Relaxed structures: amorphous SiO2/HfO2 with an oxide layer of 75% Cs and 25% Sc

Each slab has the added oxide between SiO2 below and HfO2 above. Learned potentials melted, quenched and relaxed it. DFT then relaxed only its middle, for up to 12 steps.

A slab (Cs6Hf24O102Sc2Si24), relaxed in r2SCAN:
158
Lattice="10.5 0 0 0 10.5 0 0 0 30" pbc="T T F"
O 7.487 4.775 5.171
O 4.785 4.361 5.28
O 6.222 2.207 5.443
O 2.153 3.563 5.64
O 9.976 4.324 5.604
O 9.567 6.902 5.636
Si 6.265 3.812 5.729
O 0.274 1.742 5.93
Si 8.825 5.439 5.934
O 1.538 8.068 5.856
O 9.984 9.557 6.025
O 6.051 10.086 6.003
O 8.296 1.01 6.096
Si 0.625 3.317 6.174
Si 3.409 4.463 6.163
O 2.889 5.972 6.185
O 4.306 8.141 6.26
Si 6.728 1.001 6.427
Si 10.488 8.053 6.374
Si 9.77 0.587 6.517
Si 2.859 7.511 6.624
Si 5.507 8.925 7.006
O 6.395 3.799 7.349
O 8.242 5.737 7.42
O 6.797 7.999 7.444
O 0.604 3.731 7.728
O 3.838 4.085 7.697
O 0.049 7.833 8.026
O 9.853 0.628 8.124
O 6.477 1.127 8.055
Si 7.15 6.618 8.237
O 2.609 7.785 8.208
O 4.895 9.647 8.324
Si 5.287 4.387 8.359
O 5.663 5.964 8.425
Si 1.204 8.239 9.036
Si 5.989 0.055 9.238
Si 1.145 3.442 9.265
O 1.228 9.821 9.398
Si 0.116 0.549 9.525
O 7.412 9.844 9.572
O 2.669 3.125 9.663
O 7.79 6.691 9.697
O 0.542 2.054 9.799
O 5.209 3.725 9.834
O 3.421 5.591 9.807
O 0.598 4.722 10.076
Sc 3.879 7.414 10.166
Si 3.7 4.128 10.399
O 1.195 7.333 10.362
O 9.604 0.312 10.722
O 5.344 0.482 10.659
Cs 8.157 3.255 10.662
O 5.503 7.954 10.839
Si 8.303 9.896 10.939
Si 0.555 5.967 11.111
Si 8.225 7.022 11.234
O 8.944 8.463 11.207
O 9.509 6.061 11.533
O 3.481 4.188 11.971
O 7.456 0.001 12.131
O 3.837 6.9 12.165
Si 5.84 0.215 12.296
O 7.093 6.946 12.343
O 1.458 5.784 12.412
Si 5.518 7.613 12.578
Si 3.035 5.563 12.758
O 5.326 9.278 12.917
O 7.872 2.884 13.135
O 5.558 1.522 13.159
O 5.647 4.249 13.705
Si 6.508 2.827 13.91
O 5.415 6.903 14.096
O 3.342 5.397 14.289
Si 4.991 5.389 14.691
O 6.569 2.515 15.473
Cs 9.161 7 15.815
O 5.046 5.041 16.212
Cs 2.436 8.474 16.326
Cs 6.354 10.145 16.328
Cs 9.56 2.918 16.482
Cs 2.535 3.2 16.486
O 0.906 0.642 16.991
O 0.932 6.034 16.968
Hf 6.201 3.513 17.322
O 7.627 5.016 17.267
O 4.768 1.907 17.668
O 7.256 2.42 18.603
O 9.478 7.181 18.716
Hf 0.861 0.467 18.875
Hf 0.902 5.975 18.865
O 2.781 7.225 18.867
O 6.068 7.167 18.879
O 2.748 9.866 18.861
O 9.54 9.87 18.95
O 5.724 4.521 19.002
O 2.696 4.707 19.01
O 9.72 4.693 19.026
Hf 7.92 5.96 19.084
O 6.118 10.207 19.103
Hf 4.245 0.754 19.259
O 9.993 1.884 19.43
Hf 4.366 6.086 19.431
O 2.328 1.851 19.452
Sc 8.1 0.764 19.581
Hf 9.607 8.496 20.445
O 0.854 7.367 20.495
Hf 2.606 8.578 20.499
Hf 6.159 8.632 20.489
O 4.591 2.213 20.59
Hf 6.283 3.28 20.581
Hf 2.772 3.445 20.553
Hf 9.555 3.43 20.555
O 7.853 7.42 20.651
O 7.837 4.734 20.836
O 4.407 7.463 20.854
O 0.927 9.9 20.912
O 7.889 2.154 21.032
O 0.919 4.292 20.986
O 4.377 4.744 21.048
O 7.899 9.881 21.037
O 4.324 9.965 20.981
O 2.644 3.509 22.654
O 6.147 3.506 22.652
O 9.642 3.508 22.651
O 2.649 8.759 22.658
O 6.142 8.757 22.652
O 9.644 8.757 22.655
O 9.644 0.784 22.848
O 2.645 6.037 22.849
O 6.145 6.035 22.846
O 9.645 6.036 22.849
O 2.644 0.787 22.85
O 6.142 0.785 22.851
Hf 0.894 4.924 23.136
Hf 4.394 4.922 23.135
Hf 7.894 4.922 23.135
Hf 0.894 10.174 23.139
Hf 4.393 10.172 23.14
Hf 7.892 10.173 23.136
Hf 2.644 2.26 24.239
Hf 6.144 2.26 24.239
Hf 9.643 2.26 24.236
Hf 2.646 7.508 24.241
Hf 6.145 7.509 24.237
Hf 9.645 7.509 24.24
O 0.891 3.556 24.61
O 4.395 3.555 24.61
O 7.894 3.557 24.613
O 0.893 8.805 24.614
O 4.397 8.804 24.616
O 7.891 8.806 24.611
O 0.893 1.115 24.663
O 4.392 1.113 24.665
O 7.894 1.114 24.661
O 0.895 6.363 24.663
O 4.396 6.362 24.661
O 7.895 6.364 24.661

A slab (Cs6Hf24O102Sc2Si24), relaxed in r2SCAN:
158
Lattice="10.5 0 0 0 10.5 0 0 0 30" pbc="T T F"
O 8.751 1.072 5.19
O 0.899 1.515 5.307
O 9.747 3.645 5.397
O 7.981 8.925 5.467
O 6.188 0.344 5.668
O 3.649 1.097 5.722
O 9.071 6.394 5.674
Si 9.928 2.061 5.778
Si 7.746 10.481 5.907
O 7.373 4.471 6.046
Si 8.949 4.845 6.179
Si 2.13 1.106 6.305
Si 8.864 7.868 6.349
O 10.311 8.581 6.428
Si 5.07 1.144 6.52
O 5.533 2.681 6.686
O 1.906 10.106 6.882
Si 6.373 3.944 7.197
O 9.815 1.931 7.407
O 2.064 2.247 7.439
O 8.029 0.079 7.513
O 5.334 5.141 7.538
Si 0.784 9.171 7.565
O 9.45 4.824 7.736
O 8.181 7.773 7.834
O 4.922 0.519 8.02
Si 9.256 0.728 8.345
O 1.421 7.861 8.251
O 7.304 3.575 8.49
O 10.433 10.126 8.577
O 3.167 4.187 8.687
Si 4.35 5.271 8.806
Si 2.384 2.801 8.902
O 3.718 6.763 8.886
Si 8.432 4.639 9
Si 7.399 7.527 9.225
O 5.846 7.902 9.309
Si 4.324 0.396 9.458
O 7.688 5.961 9.524
O 3.605 9.462 9.461
O 8.671 1.291 9.735
O 3.306 1.661 9.698
O 1.047 2.879 9.801
Si 1.553 7.456 9.868
Si 4.266 8.014 9.977
O 5.116 4.847 10.173
O 1.22 5.868 10.192
O 9.245 4.13 10.287
O 8.196 8.387 10.343
O 5.571 0.322 10.516
O 2.863 7.601 10.847
Si 0.021 3.405 10.917
O 0.538 8.311 10.857
Si 8.697 1.268 11.347
O 4.877 8.54 11.521
Si 1.732 5.497 11.715
O 9.907 2.221 11.836
Si 4.827 4.572 11.757
Si 8.48 8.906 11.823
Si 5.682 9.867 11.846
O 9.239 10.335 11.821
O 4.924 2.93 12.046
O 3.217 4.952 11.975
O 7.344 1.757 12.072
O 0.787 4.21 12.072
Cs 2.134 0.947 12.4
Si 0.555 8.091 12.515
O 7.062 9.301 12.506
O 5.749 5.379 12.713
O 9.384 7.928 12.743
O 1.203 6.584 12.81
Si 5.921 1.964 12.887
O 5.19 0.452 12.994
Cs 8.373 5.183 13.419
O 1.196 9.12 13.501
Cs 4.172 7.307 13.997
O 6.201 2.433 14.383
O 6.538 5.614 15.749
Cs 9.182 0.775 15.972
Sc 6.275 3.689 15.965
Cs 4.351 0.432 16.266
Cs 1.354 6.096 16.35
O 7.883 3.116 16.893
O 4.506 4.092 16.903
O 4.394 7.812 17.052
Sc 5.446 6.102 17.21
O 5.896 2.051 18.64
O 2.544 9.81 18.643
O 2.585 2.112 18.707
O 9.756 2.079 18.736
O 2.452 4.62 18.701
O 6.223 4.637 18.661
O 9.744 4.597 18.672
O 6.15 9.75 18.651
O 9.567 9.846 18.674
O 6.304 7.221 18.77
O 2.4 7.332 18.819
O 9.634 7.38 18.764
Hf 4.313 3.432 18.882
Hf 7.985 3.404 18.859
Hf 4.273 8.565 18.937
Hf 0.872 3.405 19.224
Hf 0.82 8.682 19.217
Hf 7.861 8.664 19.191
Hf 2.648 0.754 20.236
Hf 6.051 0.77 20.189
Hf 9.574 0.764 20.258
O 4.372 4.872 20.347
Hf 6.194 5.912 20.319
Hf 2.594 5.973 20.283
Hf 9.628 5.981 20.264
O 4.346 10.124 20.39
O 7.938 4.852 20.466
O 7.845 2.127 20.574
O 0.847 4.854 20.647
O 4.35 7.376 20.633
O 0.843 10.143 20.555
O 7.838 10.112 20.553
O 4.322 2.145 20.704
O 0.872 2.13 20.765
O 0.809 7.404 20.78
O 7.884 7.388 20.764
O 2.6 0.99 22.393
O 6.104 0.989 22.393
O 9.599 0.995 22.395
O 2.599 6.238 22.397
O 6.1 6.24 22.395
O 9.607 6.246 22.4
O 2.602 3.516 22.59
O 6.104 3.516 22.589
O 9.602 3.523 22.586
O 2.602 8.765 22.591
O 6.103 8.766 22.59
O 9.604 8.771 22.589
Hf 0.85 2.405 22.875
Hf 4.351 2.403 22.877
Hf 7.854 2.404 22.878
Hf 0.852 7.653 22.884
Hf 4.352 7.652 22.88
Hf 7.854 7.654 22.879
Hf 2.601 4.988 23.98
Hf 6.103 4.987 23.978
Hf 9.603 4.989 23.981
Hf 2.603 10.239 23.977
Hf 6.104 10.239 23.978
Hf 9.603 10.241 23.979
O 0.851 1.033 24.348
O 4.352 1.031 24.349
O 7.85 1.032 24.353
O 0.85 3.839 24.404
O 4.353 3.839 24.403
O 7.854 3.84 24.406
O 0.852 6.282 24.36
O 4.35 6.28 24.353
O 7.849 6.281 24.35
O 0.852 9.093 24.407
O 4.353 9.09 24.404
O 7.854 9.09 24.406

A slab (Cs6Hf24O102Sc2Si24), relaxed in r2SCAN:
158
Lattice="10.5 0 0 0 10.5 0 0 0 31" pbc="T T F"
O 8.5 3.417 5.328
O 6.526 1.433 5.846
Si 7.221 2.867 6.247
O 3.839 0.305 6.416
O 5.876 3.805 6.46
Si 9.366 3.855 6.717
Si 5.399 0.698 6.812
O 0.466 3.497 6.937
O 9.153 5.465 6.869
O 6.089 9.77 7.08
O 1.533 9.385 7.267
Si 2.679 0.043 7.563
O 8.234 2.994 7.599
O 3.312 3.668 7.56
O 7.688 7.738 7.658
O 1.906 1.447 7.795
Si 4.943 3.433 7.771
Si 1.785 3.06 7.862
O 5.182 1.82 8.003
Si 8.811 6.591 7.99
O 10.291 7.312 8.182
Si 6.584 8.789 8.247
Si 1.046 8.331 8.446
O 2.461 7.602 8.889
O 5.242 8.067 8.87
O 3.459 9.999 8.909
O 5.672 4.279 8.95
O 8.081 5.749 9.188
O 7.314 9.8 9.296
O 1.367 3.552 9.358
Si 3.756 8.474 9.441
O 0.505 9.265 9.66
Si 7.005 4.681 9.813
O 7.643 3.255 10.106
Si 0.846 3.199 10.844
O 9.903 2.51 10.948
Si 7.527 10.009 10.869
O 4.028 8.195 11.047
O 8.787 9.069 11.224
Si 10.401 9.235 11.171
O 7.886 0.978 11.283
Si 8.335 2.503 11.321
O 6.682 5.321 11.254
O 1.901 2.128 11.497
O 6.134 9.714 11.642
O 0.716 4.561 11.689
O 0.274 0.105 11.95
O 0.46 7.985 12.004
Si 5.252 8.474 12.125
O 8.891 6.446 12.424
Si 1.591 0.877 12.471
Si 7.318 6.09 12.541
O 6.287 7.345 12.556
O 2.809 10.308 12.569
O 7.852 3.059 12.743
O 2.715 4.698 13.154
Si 10.059 7.305 13.232
Si 1.014 4.645 13.291
O 5.243 3.636 13.441
O 4.454 8.67 13.548
O 0.845 6.268 13.691
Si 6.846 3.618 13.932
O 7.157 5.245 13.908
Sc 2.884 6.84 13.907
O 1.405 1.352 14.005
Si 3.219 9.676 14.029
Si 3.92 4.187 14.168
O 0.328 3.758 14.345
O 9.537 8.177 14.4
O 2.271 8.535 14.654
O 4.053 5.63 14.95
Cs 9.188 0.48 15.036
O 3.537 0.385 15.051
O 3.319 3.002 15.086
Si 2.442 1.64 15.252
O 7.096 2.894 15.292
O 1.687 1.653 16.626
Cs 9.006 4.413 16.821
Cs 3.945 4.44 17.72
Cs 1.178 7.515 17.789
Cs 6.422 1.675 17.953
Cs 6.702 7.412 18.076
Sc 1.431 0.477 18.28
O 6.592 4.597 18.518
O 2.963 9.844 18.53
O 10.267 9.979 18.468
O 1.4 0.7 20.231
O 8.597 5.87 20.247
O 5.018 0.591 20.346
O 8.185 0.606 20.328
O 1.377 5.864 20.341
O 4.619 5.869 20.284
O 1.375 3.385 20.433
O 4.762 3.356 20.419
O 8.47 3.353 20.403
O 4.983 8.592 20.409
O 8.271 8.6 20.386
Hf 6.658 4.582 20.451
O 1.33 8.651 20.451
Hf 10.019 9.875 20.527
Hf 3.211 9.85 20.564
Hf 3.075 4.668 20.938
Hf 10.144 4.652 20.873
Hf 6.617 9.899 20.951
Hf 1.371 1.939 21.898
Hf 4.88 1.974 21.916
Hf 8.347 1.978 21.908
O 6.624 6.108 21.87
Hf 4.848 7.187 21.885
Hf 8.396 7.196 21.877
Hf 1.352 7.29 21.929
O 3.124 0.826 22.034
O 10.111 0.832 21.992
O 6.622 3.319 22.285
O 3.075 6.064 22.324
O 10.144 6.055 22.276
O 3.142 8.577 22.295
O 10.071 8.588 22.308
O 6.614 0.805 22.351
O 3.104 3.314 22.428
O 10.12 3.325 22.41
O 6.627 8.543 22.438
O 4.865 7.42 24.043
O 8.364 7.424 24.047
O 1.366 2.176 24.05
O 4.863 2.168 24.052
O 8.36 2.172 24.054
O 1.364 7.426 24.051
O 1.363 4.703 24.248
O 4.864 4.694 24.239
O 8.366 4.699 24.242
O 4.866 9.947 24.245
O 1.366 9.952 24.237
O 8.366 9.951 24.24
Hf 3.111 3.584 24.534
Hf 6.614 3.579 24.533
Hf 10.115 3.586 24.535
Hf 3.115 8.834 24.529
Hf 6.616 8.834 24.529
Hf 10.116 8.835 24.53
Hf 1.366 0.919 25.632
Hf 4.865 0.917 25.636
Hf 8.366 0.917 25.635
Hf 1.365 6.173 25.636
Hf 4.865 6.168 25.627
Hf 8.365 6.17 25.63
O 3.111 2.211 26.008
O 6.61 2.212 26.012
O 10.117 2.211 26.005
O 3.117 7.463 26.002
O 6.614 7.462 26.001
O 10.114 7.465 26.003
O 3.117 5.022 26.059
O 6.615 5.021 26.053
O 10.113 5.023 26.064
O 3.113 10.269 26.058
O 6.618 10.271 26.057
O 10.116 10.269 26.058

A slab (Cs6Hf24O102Sc2Si24), relaxed in r2SCAN:
158
Lattice="10.5 0 0 0 10.5 0 0 0 30" pbc="T T F"
O 1.021 2.878 5.302
O 8.848 3.365 5.281
O 9.662 0.844 5.432
O 8.934 8.699 5.429
O 3.728 3.622 5.467
O 1.872 5.429 5.488
O 8.555 5.945 5.511
O 5.6 1.878 5.77
Si 10.038 2.383 5.821
O 6.349 4.383 5.763
Si 2.183 3.877 5.897
Si 7.954 4.515 6.028
O 3.03 7.819 6.116
Si 5.149 3.364 6.215
Si 9.135 7.288 6.23
Si 8.817 10.15 6.164
O 4.617 9.996 6.284
O 7.244 10.468 6.28
Si 1.817 6.752 6.444
O 0.26 7.228 6.408
Si 5.798 0.552 6.66
Si 4.233 8.568 6.95
O 5.679 7.827 7.146
O 10.024 2.492 7.449
O 2.139 3.711 7.518
O 8.171 4.303 7.643
O 8.223 7.359 7.589
O 9.385 9.998 7.665
O 4.959 3.397 7.843
O 2.187 6.271 7.955
O 5.723 0.973 8.242
Si 6.803 7.678 8.315
Si 9.48 3.697 8.391
O 0.044 4.913 8.494
O 3.749 8.803 8.464
O 1.15 9.013 8.462
Si 1.66 4.864 8.55
Si 10.202 9.527 8.946
Si 5.344 2.337 9.03
O 6.951 9.112 9.079
O 6.313 6.649 9.435
Si 2.504 9.046 9.499
O 10.407 0.452 9.738
O 9.209 2.865 9.803
O 4.201 1.841 10.009
O 6.454 3.082 9.998
O 2.005 4.59 10.04
O 9.347 8.611 9.99
O 2.545 10.472 10.284
Si 7.879 9.261 10.391
Si 9.408 1.391 10.584
O 2.456 7.822 10.605
O 8.078 0.331 10.792
O 4.486 4.404 10.919
Si 6.231 6.872 11.047
Si 3.261 1.202 11.175
Si 6 4.003 11.268
Si 2.926 4.234 11.296
O 7.228 8.157 11.448
O 6.813 5.422 11.52
O 2.55 2.695 11.63
Cs 9.959 5.747 11.643
O 4.785 7.197 11.642
O 10.031 1.674 12.024
Si 3.151 7.187 11.996
O 2.685 5.571 12.22
O 3.762 0.639 12.546
O 6.061 3.249 12.68
O 8.598 3.44 13.223
O 2.793 7.92 13.326
Si 10.026 2.6 13.423
O 0.733 3.623 13.509
Cs 5.735 9.65 13.736
Si 7.137 3.382 13.931
Cs 3.562 2.811 14.548
O 9.883 1.596 14.696
O 6.929 4.722 14.778
Cs 1.497 9.984 14.774
O 6.857 2.116 14.874
Cs 0.938 5.731 15.246
O 8.008 10.114 15.712
Sc 8.386 1.596 16.022
O 6.563 7.068 16.007
Hf 7.662 5.407 16.518
O 8.983 3.675 16.612
O 9.069 6.999 16.61
Hf 7.583 8.563 16.74
Cs 4.006 6.935 17.014
O 6.204 4.872 17.913
O 8.679 1.478 18.11
O 6.175 9.073 18.144
O 3.257 9.377 18.06
O 6.063 1.737 18.312
O 0.609 5.318 18.302
O 0.624 8.795 18.331
O 0.63 1.724 18.353
O 8.682 8.83 18.418
O 3.521 1.918 18.546
Hf 9.837 3.512 18.473
O 8.609 5.365 18.462
Hf 4.936 3.419 18.614
Hf 9.882 7.054 18.686
Sc 4.61 0.104 18.776
O 3.342 4.522 18.832
Hf 9.954 10.482 18.815
Hf 2.22 8.848 19.712
O 3.086 7.088 19.756
Hf 7.379 1.644 19.854
Hf 2.01 1.699 19.862
O 8.466 3.394 19.941
Hf 7.228 5.404 19.945
Hf 1.961 5.451 19.881
Hf 7.171 8.762 19.932
O 8.531 0.007 20.228
O 8.463 7.088 20.154
O 0.726 0.064 20.342
O 3.237 0.06 20.297
O 0.912 3.515 20.284
O 5.862 3.611 20.339
O 0.607 7.041 20.341
O 6.005 7.005 20.322
O 5.987 0.019 20.386
O 1.867 1.795 22.004
O 7.12 1.798 22.023
O 1.868 5.29 22.008
O 7.118 5.296 22.023
O 1.868 8.795 22.006
O 7.12 8.792 22.022
O 4.592 1.794 22.211
O 9.839 1.791 22.207
O 4.593 5.29 22.213
O 9.838 5.292 22.201
O 4.595 8.795 22.212
O 9.839 8.791 22.198
Hf 0.456 0.041 22.485
Hf 5.708 0.044 22.505
Hf 0.456 3.542 22.486
Hf 5.71 3.542 22.509
Hf 0.458 7.041 22.486
Hf 5.711 7.043 22.506
Hf 3.115 1.791 23.594
Hf 8.375 1.79 23.605
Hf 3.119 5.289 23.596
Hf 8.375 5.291 23.602
Hf 3.119 8.792 23.593
Hf 8.377 8.789 23.601
O 1.823 0.047 23.959
O 4.265 0.042 24.026
O 7.079 0.044 23.977
O 9.523 0.036 24.019
O 1.825 3.541 23.961
O 4.267 3.539 24.03
O 7.081 3.546 23.982
O 9.523 3.542 24.019
O 1.826 7.042 23.96
O 4.266 7.042 24.022
O 7.079 7.043 23.982
O 9.524 7.041 24.017

A slab (Cs6Hf24O102Sc2Si24), relaxed in r2SCAN:
158
Lattice="10.5 0 0 0 10.5 0 0 0 30" pbc="T T F"
O 0.058 4.29 5.111
O 0.013 8.662 5.103
O 9.067 2.102 5.22
O 8.322 10.027 5.182
O 1.52 6.485 5.354
O 8.272 7.332 5.377
O 2.578 8.879 5.443
O 6.614 1.457 5.501
O 2.605 4.09 5.476
O 8.034 4.657 5.573
Si 9.26 3.594 5.78
Si 1.286 8.006 5.831
Si 9.034 8.709 5.753
Si 8.101 0.973 5.856
Si 1.323 4.971 5.851
O 4.821 10.1 5.866
O 4.25 2.17 5.96
O 4.728 7.453 5.997
O 4.949 4.838 6.299
Si 3.943 8.838 6.293
Si 5.319 1.043 6.356
Si 3.852 3.66 6.389
Si 8.076 6.075 6.38
Si 5.199 6.271 7.003
O 6.773 6.34 7.264
O 9.481 3.463 7.397
O 1.049 8.034 7.444
O 9.126 8.83 7.377
O 8.233 0.871 7.479
O 1.112 4.947 7.479
O 9.29 6.03 7.462
O 5.707 0.946 7.947
O 3.523 3.583 7.949
O 3.565 8.89 7.872
Si 10.117 4.784 8.101
Si 10.39 8.672 8.38
O 4.507 6.543 8.451
Si 7.152 0.854 8.698
O 1.491 1.993 8.725
O 0.337 10.161 8.761
Si 3.748 7.825 9.049
Si 2.745 2.955 9.217
Si 0.742 0.905 9.651
O 7.425 2.155 9.656
O 10.069 4.651 9.665
O 10.069 7.808 9.688
O 7.16 10.073 9.666
O 3.698 1.971 10.145
O 9.965 1.676 10.224
O 2.346 4.153 10.228
O 3.372 8.018 10.497
Si 8.551 2.058 10.842
O 1.683 0.451 10.88
Si 9.739 4.741 11.247
Si 9.637 7.733 11.306
Si 7.397 9.912 11.291
Si 2.924 1.332 11.463
O 9.068 6.169 11.516
O 8.257 8.594 11.462
O 8.678 3.507 11.564
Cs 5.674 4.13 11.738
O 8.139 0.805 11.785
Si 2.147 4.166 11.9
O 0.557 4.504 12.114
O 6.055 9.763 12.136
O 2.316 2.568 12.304
O 0.222 8.196 12.302
O 3.801 0.369 12.355
O 3.139 5.099 12.659
Si 5.201 0.185 13.197
Cs 2.765 7.898 13.206
O 5.905 1.557 13.632
Cs 10.495 0.362 13.907
O 4.884 9.94 14.591
O 3.927 2.227 15.6
Hf 5.592 1.081 15.745
Cs 4.323 5.205 15.664
O 7.587 0.402 16.069
Cs 9.347 6.169 16.064
O 10.095 9.117 16.105
O 9.901 3.144 16.155
O 6.406 2.848 16.634
Sc 8.327 2.192 16.721
Cs 2.342 9.111 17.046
O 2.001 3.775 17.112
Hf 8.79 9.702 17.3
Hf 3.355 2.4 17.442
O 4.704 0.615 17.53
O 7.543 8.173 17.576
O 6.571 5.394 17.779
O 9.521 1.131 17.906
Hf 0.335 3.011 17.913
O 1.757 1.388 18.126
Hf 6.517 3.51 18.6
O 8.582 3.522 18.614
O 4.406 3.678 18.607
O 0.063 7.641 18.736
O 6.964 1.405 18.857
Hf 6.791 6.931 18.913
O 0.399 4.94 18.956
O 2.511 6.827 19.003
O 5.138 8.486 19.174
Si 0.968 6.43 19.314
Hf 5.398 0.005 19.454
O 9.078 9.742 19.451
O 0.013 2.357 19.946
O 8.333 6.216 19.906
Hf 8.697 1.285 19.979
Sc 1.744 1.055 20.114
O 5.225 6.042 20.056
O 3.643 0.381 20.212
Hf 3.857 7.441 20.39
Hf 9.434 4.589 20.548
O 5.906 3.158 20.596
Hf 4.229 4.239 20.618
Hf 10.059 8.472 20.588
O 1.24 9.514 20.75
O 2.683 2.926 20.848
O 6.735 10.151 20.834
O 0.535 6.546 20.916
O 8.292 3.025 21.215
O 3.083 5.803 21.406
O 8.929 0.446 21.905
O 0.92 1.046 22.142
O 3.679 8.566 22.079
O 0.439 4.259 22.192
O 8.753 5.375 22.327
O 5.336 4.589 22.443
O 8.925 8.206 22.383
O 6.241 7.963 22.524
Hf 1.844 2.758 22.689
Hf 6.828 3.07 22.71
Hf 2.129 9.912 22.724
Hf 7.27 9.809 22.792
O 6.133 1.149 22.864
Hf 1.736 6.019 22.946
O 1.278 7.988 23.061
O 3.157 1.308 23.216
Hf 7.407 6.492 23.472
Hf 9.827 0.994 23.634
O 2.772 4.214 23.695
O 8.461 2.489 23.756
Hf 9.616 4.302 23.852
Hf 4.615 8.129 23.927
Hf 10 8.272 24.093
O 7.338 4.565 24.158
O 3.319 6.542 24.153
O 0.648 10.044 24.245
Hf 4.743 0.899 24.297
O 0.424 2.682 24.277
Hf 4.626 4.802 24.258
O 0.199 5.962 24.338
O 8.65 9.95 24.3
O 5.934 9.71 24.418
O 3.421 9.691 24.457
O 5.704 6.515 24.691
O 5.073 2.849 24.772
O 8.466 7.25 24.864

A slab (Cs6Hf24O102Sc2Si24), relaxed in r2SCAN:
158
Lattice="10.5 0 0 0 10.5 0 0 0 30" pbc="T T F"
O 4.976 3.59 5.263
O 7.311 4.863 5.315
O 5.118 6.359 5.323
O 6.064 8.851 5.375
O 5.819 0.955 5.464
O 8.28 0.032 5.596
O 0.345 1.408 5.642
O 8.697 2.614 5.569
O 3.318 1.573 5.741
Si 5.746 4.946 5.779
Si 4.845 2.131 6.015
O 3.46 8.271 5.978
Si 6.719 10.214 6
Si 9.296 1.217 6.145
Si 8.514 4.124 6.127
O 9.864 5.05 6.072
Si 5.002 7.804 6.053
Si 1.825 1.175 6.319
O 1.703 10.051 6.325
O 1.164 7.209 6.53
Si 2.095 8.552 6.805
Si 0.31 5.913 7.104
O 5.679 4.941 7.412
O 5.481 2.404 7.525
O 1.847 2.175 7.607
O 7.958 3.794 7.623
O 6.62 9.999 7.637
O 5.318 7.782 7.653
O 9.252 0.925 7.775
O 1.253 4.799 7.837
Si 6.4 3.652 8.096
O 9.771 6.56 8.13
O 2.117 8.838 8.403
Si 1.799 3.466 8.586
Si 5.643 9.071 8.586
O 8.858 8.914 8.804
O 4.357 10.012 8.904
Si 9.008 0.006 9.059
O 3.12 3.867 9.446
Si 9.468 7.492 9.413
Si 2.84 9.825 9.466
O 0.688 2.868 9.69
O 6.541 3.607 9.666
O 2.37 0.848 9.801
O 10.385 0.224 9.871
O 7.777 0.558 9.968
O 6.152 8.52 10
Si 0.921 1.395 10.316
O 8.418 6.695 10.337
O 0.316 7.678 10.312
O 2.479 9.116 10.862
Si 3.413 4.188 11.079
O 3.739 5.792 11.223
Si 6.411 3.632 11.256
Si 7.441 0.709 11.542
Si 1.254 8.255 11.49
O 4.848 3.495 11.561
Si 5.925 8.588 11.607
O 0.702 1.296 11.931
O 7.07 2.253 11.88
O 7.157 4.933 11.868
Si 8.01 6.381 11.892
O 2.323 3.558 12
O 6.24 10.177 11.981
O 4.483 8.159 12.158
O 6.974 7.594 12.3
O 8.735 0.31 12.408
O 0.354 9.211 12.449
Si 3.615 6.765 12.546
O 1.994 7.22 12.482
Si 10.309 0.2 12.767
O 9.11 6.354 13.004
Cs 3.615 1.091 13.055
Cs 10.375 3.945 13.089
O 4.011 6.212 13.959
O 10.481 0.514 14.311
Cs 6.804 6.238 15.147
Cs 0.547 7.784 15.177
Sc 0.66 1.59 15.806
O 2.596 1.618 15.883
O 10.427 3.383 16.183
Cs 3.233 4.518 16.385
Cs 6.692 0.744 16.781
O 4.018 9.743 16.819
O 0.755 0.321 17.289
O 8.139 4.482 17.544
O 2.688 7.194 17.539
Hf 2.882 0.628 17.564
Sc 4.457 8.148 17.839
O 6.536 8.133 17.821
Hf 9.965 3.682 18.027
O 4.202 1.875 18.358
O 10.235 8.534 18.418
O 9.241 1.766 18.638
O 1.277 2.653 18.579
O 0.266 5.579 18.702
O 5.258 5.72 18.721
Hf 1.334 7.491 18.948
O 6.664 2.667 19.114
Hf 7.062 4.806 19.134
Hf 10.359 10.415 19.056
O 2.039 9.601 19.206
O 4.998 9.373 19.461
Hf 7.032 8.441 19.643
O 8.285 10.178 19.736
O 8.064 6.56 19.792
Hf 4.867 2.359 20.192
O 8.683 3.918 20.169
O 3.124 7.41 20.25
Hf 8.018 1.809 20.284
O 3.375 3.892 20.349
Hf 1.748 2.553 20.439
Hf 9.805 5.718 20.519
Hf 4.33 5.769 20.494
O 3.277 1.016 20.669
Hf 3.497 9.479 20.668
O 0.517 0.855 20.785
O 6.196 0.955 20.949
O 5.851 4.249 20.912
O 0.488 7.33 20.865
O 0.654 4.137 21.004
O 5.809 7.418 20.951
O 4.521 2.374 22.573
O 9.772 2.37 22.573
O 4.524 5.867 22.568
O 9.771 5.872 22.568
O 4.521 9.383 22.566
O 9.77 9.382 22.564
O 1.797 2.372 22.772
O 7.047 2.369 22.762
O 1.794 5.869 22.765
O 7.045 5.865 22.769
O 1.794 9.374 22.762
O 7.044 9.369 22.765
Hf 0.678 0.622 23.057
Hf 5.928 0.62 23.054
Hf 0.68 4.119 23.06
Hf 5.929 4.116 23.059
Hf 0.681 7.622 23.052
Hf 5.934 7.617 23.055
Hf 3.265 9.374 24.149
Hf 3.265 2.371 24.159
Hf 8.512 2.367 24.155
Hf 3.266 5.869 24.151
Hf 8.517 5.866 24.154
Hf 8.517 9.371 24.151
O 4.554 0.622 24.528
O 9.803 0.619 24.529
O 4.556 4.121 24.532
O 9.804 4.121 24.528
O 4.558 7.623 24.521
O 9.809 7.623 24.521
O 2.112 0.619 24.583
O 7.361 0.62 24.58
O 2.116 4.123 24.586
O 7.364 4.115 24.584
O 2.119 7.622 24.574
O 7.369 7.617 24.58
